Relaxed structures: WSi

A uniaxial stress strained WSi along [100]. Positive strain is tensile. The atoms and the rest of the lattice relaxed, so that the only stress is the imposed one.

WSi (P4/nmm), relaxed in OFR2 (VASP):
{"group": "P4/nmm", "origin": 2, "cell": {"a": 3.163, "c": 5.571}, "sites": [["Si", "2c", 0.25, 0.25, 0.3747], ["W", "2c", 0.25, 0.25, 0.8498]]}

WSi (P4/nmm), -1% uniaxial strain along [100], relaxed in r2SCAN (our DFT code):
{"group": "Pmmn", "origin": 2, "cell": {"a": 3.136, "b": 3.179, "c": 5.59}, "sites": [["Si", "2b", 0.25, 0.75, 0.6244], ["W", "2b", 0.25, 0.75, 0.1505]]}

WSi (P4/nmm), -1% uniaxial strain along [100], relaxed in PBEsol (our DFT code):
{"group": "Pmmn", "origin": 2, "cell": {"a": 3.124, "b": 3.168, "c": 5.596}, "sites": [["Si", "2b", 0.25, 0.75, 0.6248], ["W", "2b", 0.25, 0.75, 0.1501]]}

WSi (P4/nmm), -1% uniaxial strain along [100], relaxed in LDA (VASP):
{"group": "Pmmn", "origin": 2, "cell": {"a": 3.114, "b": 3.157, "c": 5.571}, "sites": [["Si", "2b", 0.25, 0.75, 0.6253], ["W", "2b", 0.25, 0.75, 0.1496]]}

WSi (P4/nmm), -1% uniaxial strain along [100], relaxed in OFR2 (VASP):
{"group": "Pmmn", "origin": 2, "cell": {"a": 3.131, "b": 3.175, "c": 5.584}, "sites": [["Si", "2b", 0.25, 0.75, 0.625], ["W", "2b", 0.25, 0.75, 0.1503]]}

WSi (P4/nmm), -1% uniaxial strain along [100], relaxed in r2SCAN+SOC (our DFT code):
{"group": "Pmmn", "origin": 2, "cell": {"a": 3.136, "b": 3.179, "c": 5.589}, "sites": [["Si", "2b", 0.25, 0.75, 0.6245], ["W", "2b", 0.25, 0.75, 0.1505]]}

WSi (P4/nmm), -1% uniaxial strain along [100], relaxed in HSE06 (our DFT code):
{"group": "Pmmn", "origin": 2, "cell": {"a": 3.131, "b": 3.175, "c": 5.582}, "sites": [["Si", "2b", 0.25, 0.75, 0.6252], ["W", "2b", 0.25, 0.75, 0.1505]]}

WSi (P4/nmm), +1% uniaxial strain along [100], relaxed in r2SCAN (our DFT code):
{"group": "Pmmn", "origin": 2, "cell": {"a": 3.156, "b": 3.199, "c": 5.565}, "sites": [["Si", "2b", 0.25, 0.75, 0.625], ["W", "2b", 0.25, 0.75, 0.1501]]}

WSi (P4/nmm), +1% uniaxial strain along [100], relaxed in PBEsol (our DFT code):
{"group": "Pmmn", "origin": 2, "cell": {"a": 3.145, "b": 3.188, "c": 5.571}, "sites": [["Si", "2b", 0.25, 0.75, 0.6254], ["W", "2b", 0.25, 0.75, 0.1498]]}

WSi (P4/nmm), +1% uniaxial strain along [100], relaxed in LDA (VASP):
{"group": "Pmmn", "origin": 2, "cell": {"a": 3.134, "b": 3.177, "c": 5.544}, "sites": [["Si", "2b", 0.25, 0.75, 0.6259], ["W", "2b", 0.25, 0.75, 0.1493]]}

WSi (P4/nmm), +1% uniaxial strain along [100], relaxed in OFR2 (VASP):
{"group": "Pmmn", "origin": 2, "cell": {"a": 3.152, "b": 3.195, "c": 5.557}, "sites": [["Si", "2b", 0.25, 0.75, 0.6256], ["W", "2b", 0.25, 0.75, 0.15]]}

WSi (P4/nmm), +1% uniaxial strain along [100], relaxed in r2SCAN+SOC (our DFT code):
{"group": "Pmmn", "origin": 2, "cell": {"a": 3.157, "b": 3.199, "c": 5.563}, "sites": [["Si", "2b", 0.25, 0.75, 0.6251], ["W", "2b", 0.25, 0.75, 0.1502]]}

WSi (P4/nmm), +1% uniaxial strain along [100], relaxed in HSE06 (our DFT code):
{"group": "Pmmn", "origin": 2, "cell": {"a": 3.152, "b": 3.195, "c": 5.556}, "sites": [["Si", "2b", 0.25, 0.75, 0.6258], ["W", "2b", 0.25, 0.75, 0.15]]}

WSi (P4/nmm), +2% uniaxial strain along [100], relaxed in r2SCAN (our DFT code):
{"group": "Pmmn", "origin": 2, "cell": {"a": 3.147, "b": 3.231, "c": 5.549}, "sites": [["Si", "2b", 0.25, 0.75, 0.6253], ["W", "2b", 0.25, 0.75, 0.1498]]}

WSi (P4/nmm), +2% uniaxial strain along [100], relaxed in PBEsol (our DFT code):
{"group": "Pmmn", "origin": 2, "cell": {"a": 3.135, "b": 3.219, "c": 5.556}, "sites": [["Si", "2b", 0.25, 0.75, 0.6257], ["W", "2b", 0.25, 0.75, 0.1496]]}

WSi (P4/nmm), +2% uniaxial strain along [100], relaxed in LDA (VASP):
{"group": "Pmmn", "origin": 2, "cell": {"a": 3.124, "b": 3.208, "c": 5.528}, "sites": [["Si", "2b", 0.25, 0.75, 0.6262], ["W", "2b", 0.25, 0.75, 0.149]]}

WSi (P4/nmm), +2% uniaxial strain along [100], relaxed in OFR2 (VASP):
{"group": "Pmmn", "origin": 2, "cell": {"a": 3.142, "b": 3.226, "c": 5.541}, "sites": [["Si", "2b", 0.25, 0.75, 0.6259], ["W", "2b", 0.25, 0.75, 0.1497]]}

WSi (P4/nmm), +2% uniaxial strain along [100], relaxed in r2SCAN+SOC (our DFT code):
{"group": "Pmmn", "origin": 2, "cell": {"a": 3.147, "b": 3.231, "c": 5.549}, "sites": [["Si", "2b", 0.25, 0.75, 0.6254], ["W", "2b", 0.25, 0.75, 0.15]]}

WSi (P4/nmm), +2% uniaxial strain along [100], relaxed in HSE06 (our DFT code):
{"group": "Pmmn", "origin": 2, "cell": {"a": 3.141, "b": 3.226, "c": 5.543}, "sites": [["Si", "2b", 0.25, 0.75, 0.6261], ["W", "2b", 0.25, 0.75, 0.1497]]}

WSi (P4/nmm), +2% uniaxial strain along [100], other dimensions held, relaxed in r2SCAN (our DFT code):
{"group": "Pmmn", "origin": 2, "cell": {"a": 3.167, "b": 3.231, "c": 5.579}, "sites": [["Si", "2b", 0.25, 0.75, 0.6259], ["W", "2b", 0.25, 0.75, 0.1499]]}

WSi (P4/nmm), +2% uniaxial strain along [100], other dimensions held, relaxed in PBEsol (our DFT code):
{"group": "Pmmn", "origin": 2, "cell": {"a": 3.156, "b": 3.219, "c": 5.584}, "sites": [["Si", "2b", 0.25, 0.75, 0.6262], ["W", "2b", 0.25, 0.75, 0.1496]]}

WSi (P4/nmm), +2% uniaxial strain along [100], other dimensions held, relaxed in LDA (VASP):
{"group": "Pmmn", "origin": 2, "cell": {"a": 3.145, "b": 3.208, "c": 5.558}, "sites": [["Si", "2b", 0.25, 0.75, 0.6268], ["W", "2b", 0.25, 0.75, 0.1491]]}

WSi (P4/nmm), +2% uniaxial strain along [100], other dimensions held, relaxed in OFR2 (VASP):
{"group": "Pmmn", "origin": 2, "cell": {"a": 3.163, "b": 3.226, "c": 5.571}, "sites": [["Si", "2b", 0.25, 0.75, 0.6265], ["W", "2b", 0.25, 0.75, 0.1497]]}

WSi (P4/nmm), +2% uniaxial strain along [100], other dimensions held, relaxed in r2SCAN+SOC (our DFT code):
{"group": "Pmmn", "origin": 2, "cell": {"a": 3.168, "b": 3.231, "c": 5.577}, "sites": [["Si", "2b", 0.25, 0.75, 0.6259], ["W", "2b", 0.25, 0.75, 0.15]]}

WSi (P4/nmm), +2% uniaxial strain along [100], other dimensions held, relaxed in HSE06 (our DFT code):
{"group": "Pmmn", "origin": 2, "cell": {"a": 3.163, "b": 3.226, "c": 5.569}, "sites": [["Si", "2b", 0.25, 0.75, 0.6267], ["W", "2b", 0.25, 0.75, 0.1497]]}
